Relaxed structures: Imm2 Cu2SnTe3(101) on P42/nmc ZrO2(101)

1 cell of Cu2SnTe3(101) on 2 of ZrO2(101), with [10-1] along [010]; the film is strained by −2.1% and −3.4% in the plane and +2.3% along its normal. The learned potential PET-MAD placed the film on the substrate, for up to three pairs of terminations. DFT then relaxed up to 6 Å on each side of the interface, with the rest of the substrate held and the rest of the film rigid, and the same atoms of each slab alone.

The interface (8 Cu, 56 O, 4 Sn, 12 Te and 28 Zr atoms), relaxed in r2SCAN+rVV10:
108
Lattice="-7.1917 0 0 -3.5958 -6.3232 0 0 0 48" pbc="T T F"
O -5.413 -0.567 7.323
O -1.818 -0.567 7.323
O -7.19 -4.065 7.538
O -3.594 -4.065 7.538
Zr -8.994 -5.008 8.152
Zr -5.399 -5.008 8.152
Zr -7.173 -1.747 8.269
Zr -3.577 -1.747 8.269
O -5.387 -2.622 8.841
O -1.791 -2.622 8.841
O -7.2 -6.211 9.1
O -3.604 -6.211 9.1
O -8.995 -4.787 10.236
O -5.399 -4.787 10.236
O -7.187 -2.025 10.504
O -3.591 -2.025 10.504
Zr -5.392 -2.908 11.097
Zr -1.796 -2.908 11.097
Zr -7.19 -6.034 11.151
Zr -3.594 -6.034 11.151
O -5.393 -0.58 11.723
O -1.797 -0.58 11.723
O -7.193 -4.152 12.003
O -3.597 -4.152 12.003
O -5.394 -2.713 13.186
O -1.798 -2.713 13.186
O -7.192 -6.301 13.481
O -3.596 -6.301 13.481
Zr -7.192 -3.995 14.073
Zr -3.596 -3.995 14.073
Zr -5.394 -0.834 14.073
Zr -1.798 -0.834 14.073
O -8.99 -4.852 14.665
O -5.394 -4.852 14.665
O -7.192 -2.117 14.96
O -3.596 -2.117 14.96
O -5.394 -0.668 16.144
O -1.798 -0.668 16.144
O -7.192 -4.256 16.439
O -3.596 -4.256 16.439
Zr -8.99 -5.112 17.031
Zr -5.394 -5.112 17.031
Zr -7.192 -1.951 17.031
Zr -3.596 -1.951 17.031
O -5.394 -2.807 17.623
O -1.798 -2.807 17.623
O -7.192 -0.072 17.918
O -3.596 -0.072 17.918
O -8.99 -4.946 19.102
O -5.394 -4.946 19.102
O -7.192 -2.211 19.397
O -3.596 -2.211 19.397
Zr -7.192 -6.229 19.989
Zr -3.596 -6.229 19.989
Zr -5.394 -3.067 19.989
Zr -1.798 -3.067 19.989
O -5.394 -0.762 20.581
O -1.798 -0.762 20.581
O -7.192 -4.35 20.876
O -3.596 -4.35 20.876
O -5.473 -2.899 22.066
O -1.781 -2.911 22.052
O -3.57 -0.125 22.34
O -7.191 -0.204 22.362
Zr -3.534 -4.168 22.944
Zr -5.347 -1.012 22.866
Zr -7.17 -4.183 22.97
Zr -1.802 -1.035 22.99
O -8.973 -5.075 23.539
O -5.332 -5.002 23.563
O -3.585 -2.294 23.755
O -7.367 -2.334 23.935
O -5.364 -0.932 24.888
O -2.064 -0.766 25.057
O -3.461 -4.306 25.301
O -7.192 -4.573 25.358
Zr -8.948 -5.484 25.846
Zr -5.206 -5.192 25.846
Zr -3.602 -2.083 25.881
Zr -7.198 -2.143 25.964
O -5.404 -3.047 26.402
O -7.199 -0.2 26.58
O -1.781 -2.857 26.743
O -4.174 -0.448 27.024
Sn -5.353 -5.107 28.821
Cu -8.719 -2.875 28.806
Cu -4.939 -0.848 28.87
Te -9.788 -5.051 29.667
Te -6.378 -2.716 29.844
Te -2.727 -1.022 30.102
Cu -6.277 -2.81 32.394
Sn -10.02 -5.025 32.51
Cu -2.713 -0.831 32.59
Te -7.319 -4.966 33.303
Te -7.602 -0.991 33.55
Te -4.005 -2.743 33.555
Cu -3.835 -2.881 36.088
Cu -7.435 -0.856 36.084
Sn -7.587 -5.027 36.172
Te -4.894 -5.029 36.947
Te -8.748 -2.746 37.136
Te -5.153 -0.988 37.134
Cu -8.627 -2.925 39.683
Cu -5.034 -0.809 39.685
Sn -5.03 -5.029 39.86
Te -9.621 -5.028 40.713
Te -6.309 -2.762 40.706
Te -2.712 -0.974 40.702

The strained slab of Imm2 Cu2SnTe3(101) alone (8 Cu, 4 Sn and 12 Te atoms), relaxed in r2SCAN+rVV10:
24
Lattice="-7.1917 0 0 -3.5958 -6.3232 0 0 0 25.6" pbc="T T F"
Sn -5.288 -5.032 6.555
Te -9.918 -5.028 7.945
Cu -8.708 -2.889 7.873
Cu -5.11 -0.843 7.882
Te -6.288 -2.956 8.238
Te -2.688 -0.774 8.247
Sn -2.859 -5.014 10.797
Cu -6.271 -2.873 10.78
Cu -2.681 -0.831 10.789
Te -7.337 -5.013 11.609
Te -3.981 -2.73 11.846
Te -7.578 -0.978 11.84
Cu -3.811 -2.868 14.378
Cu -7.41 -0.844 14.374
Sn -7.562 -5.015 14.462
Te -4.87 -5.016 15.238
Te -8.723 -2.734 15.427
Te -5.128 -0.975 15.424
Cu -8.602 -2.913 17.974
Cu -5.009 -0.796 17.976
Sn -5.005 -5.016 18.151
Te -9.597 -5.015 19.004
Te -6.284 -2.749 18.997
Te -2.688 -0.961 18.992
